Relaxed point defects in LaTaO4 (P21/c)

Each is one defect in a periodic cell, named by the atoms that it adds and removes. Nearby atoms may have rearranged, and its site needn't be the most stable one. Unless it was free, the lattice is the bulk crystal's, which may come from another functional.

One O vacancy (La8O31Ta8, charge +2), relaxed in HSE06:
47
Lattice="7.6702 -5.5761 0.0013 -7.6702 -5.5761 -0.0013 1.5504 -5.5761 -7.6648" pbc="T T T"
O 2.83 -10.122 -7.272
O -4.832 -10.309 -7.153
La 3.999 -7.022 -7.046
La 4.145 -12.395 -6.911
O -1.297 -13.879 -6.644
O -1.212 -8.274 -6.588
O 6.069 -11.215 -6.358
O -1.802 -11.275 -6.226
Ta -0.004 -6.847 -6.152
Ta -0.225 -12.386 -6.141
O 1.601 -13.371 -6.045
O 1.651 -7.871 -6.047
O 0.66 -10.629 -5.513
Ta -5.437 -9.432 -5.487
O 0.747 -5.097 -5.488
Ta 2.357 -9.67 -5.358
O -3.672 -8.689 -5.195
O 3.924 -8.394 -5.063
O 3.547 -11.098 -4.902
La 5.916 -9.618 -4.571
La -1.503 -9.528 -4.518
O -0.441 -13.028 -4.254
O -0.393 -7.356 -4.201
O 2.149 -3.941 -3.514
O 1.964 -9.333 -3.407
La -4.327 -7.089 -3.087
La 3.237 -7.172 -2.98
O -2.07 -11.231 -2.875
O -2.019 -5.611 -2.758
O -2.361 -8.261 -2.571
O 5.247 -8.279 -2.5
Ta -0.832 -7.016 -2.271
Ta 6.819 -7.044 -2.331
O 0.8 -11.581 -2.209
O 0.863 -6.071 -2.129
O 0.012 -3.227 -1.731
Ta 1.594 -4.306 -1.559
Ta 1.556 -9.873 -1.509
O -0.062 -8.813 -1.535
O -4.513 -5.526 -1.28
O 3.205 -5.533 -1.258
O 2.838 -2.866 -1.152
O 2.797 -8.454 -1.039
La 5.152 -4.318 -0.781
La -2.585 -4.282 -0.73
O -1.318 -6.474 -0.368
O 6.436 -6.51 -0.428

One O vacancy (La8O31Ta8, charge +1, atomic moments summing to 0.4 μB), relaxed in HSE06:
47
Lattice="7.6702 -5.5761 0.0013 -7.6702 -5.5761 -0.0013 1.5504 -5.5761 -7.6648" pbc="T T T"
O 2.792 -10.204 -7.26
O -4.87 -10.248 -7.229
La -3.671 -12.457 -6.975
La 4.101 -12.424 -6.898
O -1.229 -13.9 -6.632
O -1.224 -8.302 -6.613
O 6.062 -11.235 -6.36
O -1.719 -11.277 -6.287
O 1.636 -13.427 -6.078
Ta -0.119 -12.429 -6.139
O 1.625 -7.912 -6.082
Ta -0.026 -6.882 -6.146
O 0.683 -10.663 -5.475
O 0.751 -5.138 -5.455
Ta -5.397 -9.546 -5.396
Ta 2.358 -9.666 -5.338
O -3.679 -8.57 -5.149
O 3.934 -8.403 -5.102
O 3.554 -11.091 -4.881
La 5.912 -9.613 -4.584
La -1.601 -9.566 -4.547
O -0.426 -13.031 -4.245
O -0.422 -7.401 -4.228
O 2.109 -3.861 -3.458
O 1.978 -9.292 -3.426
La -4.354 -7.103 -3.082
La 3.247 -7.114 -3.033
O -2.056 -11.227 -2.853
O -2.01 -5.614 -2.784
O -2.39 -8.26 -2.547
O 5.243 -8.266 -2.526
Ta -0.825 -7.027 -2.285
Ta 6.831 -7.048 -2.322
O 0.811 -11.581 -2.217
O 0.854 -6.051 -2.177
O -0.031 -3.239 -1.691
O -0.071 -8.811 -1.597
Ta 1.565 -9.852 -1.506
Ta 1.583 -4.292 -1.501
O -4.499 -5.498 -1.297
O 3.195 -5.506 -1.268
O 2.785 -8.423 -1.056
O 2.779 -2.838 -1.079
La -2.55 -4.299 -0.751
La 5.158 -4.321 -0.767
O -1.275 -6.48 -0.395
O 6.436 -6.508 -0.426

One O vacancy (La8O31Ta8), loosely relaxed in HSE06:
47
Lattice="7.6702 -5.5761 0.0013 -7.6702 -5.5761 -0.0013 1.5504 -5.5761 -7.6648" pbc="T T T"
O -4.915 -10.194 -7.277
O 2.772 -10.25 -7.25
La 4.071 -12.445 -6.88
La -3.672 -12.347 -6.916
O -1.17 -13.923 -6.626
O -1.253 -8.313 -6.63
O 6.062 -11.24 -6.363
O -1.671 -11.278 -6.336
Ta -0.023 -12.461 -6.159
Ta -0.039 -6.901 -6.153
O 1.667 -13.425 -6.145
O 1.594 -7.957 -6.108
O 0.699 -10.688 -5.456
O 0.768 -5.187 -5.428
Ta 2.35 -9.658 -5.306
Ta -5.358 -9.633 -5.298
O -3.709 -8.471 -5.101
O 3.935 -8.394 -5.128
O 3.564 -11.073 -4.861
La -1.718 -9.611 -4.585
La 5.908 -9.607 -4.602
O -0.403 -13.038 -4.24
O -0.454 -7.426 -4.25
O 1.986 -9.254 -3.438
O 2.118 -3.858 -3.408
La -4.369 -7.099 -3.068
La 3.263 -7.074 -3.056
O -2.038 -11.228 -2.839
O -2.006 -5.609 -2.812
O -2.419 -8.255 -2.525
O 5.247 -8.262 -2.542
Ta 6.849 -7.058 -2.335
Ta -0.825 -7.034 -2.315
O 0.823 -11.583 -2.214
O 0.848 -6.049 -2.19
O -0.086 -8.812 -1.657
O -0.041 -3.247 -1.678
Ta 1.562 -9.837 -1.479
Ta 1.586 -4.293 -1.446
O -4.491 -5.477 -1.304
O 3.197 -5.497 -1.262
O 2.771 -8.401 -1.061
O 2.746 -2.826 -1.028
La -2.527 -4.311 -0.764
La 5.171 -4.324 -0.762
O -1.269 -6.472 -0.431
O 6.437 -6.515 -0.425
